Relaxed crystal structures

Ni3InAs (Pbcm), relaxed in r2SCAN:
{"group": "Pbcm", "cell": {"a": 8.272, "b": 6.567, "c": 5.034}, "sites": [["Ni", "4c", 0.1363, 0.25, 0], ["Ni", "4c", 0.6551, 0.25, 0], ["Ni", "4d", 0.1065, 0.586, 0.25], ["In", "4d", 0.4013, 0.3973, 0.25], ["As", "4d", 0.1527, 0.9434, 0.25]]}

MnIn4As5 (I-4), relaxed in r2SCAN:
{"group": "I-4", "cell": {"a": 9.565, "c": 5.992}, "sites": [["Mn", "2a", 0, 0, 0], ["In", "8g", 0.2035, 0.4004, 0.0024], ["As", "2d", 0, 0.5, 0.75], ["As", "8g", 0.0963, 0.1914, 0.2352]]}

YInAs (P4/nmm), relaxed in r2SCAN:
{"group": "P4/nmm", "origin": 2, "cell": {"a": 4.144, "c": 8.603}, "sites": [["In", "2a", 0.75, 0.25, 0], ["Y", "2c", 0.25, 0.25, 0.3356], ["As", "2c", 0.25, 0.25, 0.6702]]}

La3InAs3 (P4/nmm), relaxed in r2SCAN:
{"group": "P4/nmm", "origin": 2, "cell": {"a": 4.372, "c": 21.44}, "sites": [["In", "2c", 0.25, 0.25, 0.018], ["As", "2c", 0.25, 0.25, 0.1426], ["La", "2c", 0.25, 0.25, 0.2853], ["As", "2c", 0.25, 0.25, 0.4277], ["La", "2c", 0.25, 0.25, 0.5719], ["As", "2c", 0.25, 0.25, 0.7178], ["La", "2c", 0.25, 0.25, 0.8598]]}

Y3InAs3 (P4/nmm), relaxed in r2SCAN:
{"group": "P4/nmm", "origin": 2, "cell": {"a": 4.124, "c": 20.513}, "sites": [["In", "2c", 0.25, 0.25, 0.017], ["As", "2c", 0.25, 0.25, 0.1462], ["Y", "2c", 0.25, 0.25, 0.2901], ["As", "2c", 0.25, 0.25, 0.4291], ["Y", "2c", 0.25, 0.25, 0.5703], ["As", "2c", 0.25, 0.25, 0.7137], ["Y", "2c", 0.25, 0.25, 0.8525]]}

Y4InBi3As (P4/nmm), relaxed in r2SCAN:
{"group": "P4/nmm", "origin": 2, "cell": {"a": 4.385, "c": 27.709}, "sites": [["In", "2c", 0.25, 0.25, 0.0117], ["As", "2c", 0.25, 0.25, 0.1072], ["Y", "2c", 0.25, 0.25, 0.2112], ["Bi", "2c", 0.25, 0.25, 0.3271], ["Y", "2c", 0.25, 0.25, 0.4422], ["Bi", "2c", 0.25, 0.25, 0.5569], ["Y", "2c", 0.25, 0.25, 0.6709], ["Bi", "2c", 0.25, 0.25, 0.7853], ["Y", "2c", 0.25, 0.25, 0.8976]]}

Y4Bi3As (P4/nmm), relaxed in r2SCAN:
{"group": "P4/nmm", "origin": 2, "cell": {"a": 4.393, "c": 24.776}, "sites": [["As", "2c", 0.25, 0.25, 0.0589], ["Y", "2c", 0.25, 0.25, 0.1754], ["Bi", "2c", 0.25, 0.25, 0.3067], ["Y", "2c", 0.25, 0.25, 0.4352], ["Bi", "2c", 0.25, 0.25, 0.5635], ["Y", "2c", 0.25, 0.25, 0.6914], ["Bi", "2c", 0.25, 0.25, 0.8184], ["Y", "2c", 0.25, 0.25, 0.9447]]}

La2SmInSbAs2 (P4/nmm), relaxed in r2SCAN:
{"group": "P4/nmm", "origin": 2, "cell": {"a": 4.394, "c": 21.533}, "sites": [["In", "2c", 0.25, 0.25, 0.0176], ["As", "2c", 0.25, 0.25, 0.1413], ["La", "2c", 0.25, 0.25, 0.2813], ["Sb", "2c", 0.25, 0.25, 0.4295], ["Sm", "2c", 0.25, 0.25, 0.5772], ["As", "2c", 0.25, 0.25, 0.7185], ["La", "2c", 0.25, 0.25, 0.8602]]}

La2PrInSbAs2 (P4/nmm), relaxed in r2SCAN:
{"group": "P4/nmm", "origin": 2, "cell": {"a": 4.432, "c": 21.687}, "sites": [["In", "2c", 0.25, 0.25, 0.017], ["As", "2c", 0.25, 0.25, 0.1401], ["La", "2c", 0.25, 0.25, 0.2792], ["Sb", "2c", 0.25, 0.25, 0.4275], ["Pr", "2c", 0.25, 0.25, 0.5777], ["As", "2c", 0.25, 0.25, 0.7211], ["La", "2c", 0.25, 0.25, 0.8613]]}

La3SmInSbAs3 (P4/nmm), relaxed in r2SCAN:
{"group": "P4/nmm", "origin": 2, "cell": {"a": 4.398, "c": 27.764}, "sites": [["In", "2c", 0.25, 0.25, 0.014], ["As", "2c", 0.25, 0.25, 0.1102], ["La", "2c", 0.25, 0.25, 0.2203], ["As", "2c", 0.25, 0.25, 0.3305], ["Sm", "2c", 0.25, 0.25, 0.4402], ["Sb", "2c", 0.25, 0.25, 0.5551], ["La", "2c", 0.25, 0.25, 0.6709], ["As", "2c", 0.25, 0.25, 0.7824], ["La", "2c", 0.25, 0.25, 0.8916]]}

La3SmInBiAs3 (P4/nmm), relaxed in r2SCAN:
{"group": "P4/nmm", "origin": 2, "cell": {"a": 4.413, "c": 27.842}, "sites": [["In", "2c", 0.25, 0.25, 0.0137], ["As", "2c", 0.25, 0.25, 0.1097], ["La", "2c", 0.25, 0.25, 0.2192], ["As", "2c", 0.25, 0.25, 0.3291], ["Sm", "2c", 0.25, 0.25, 0.4378], ["Bi", "2c", 0.25, 0.25, 0.555], ["La", "2c", 0.25, 0.25, 0.6727], ["As", "2c", 0.25, 0.25, 0.7834], ["La", "2c", 0.25, 0.25, 0.8926]]}
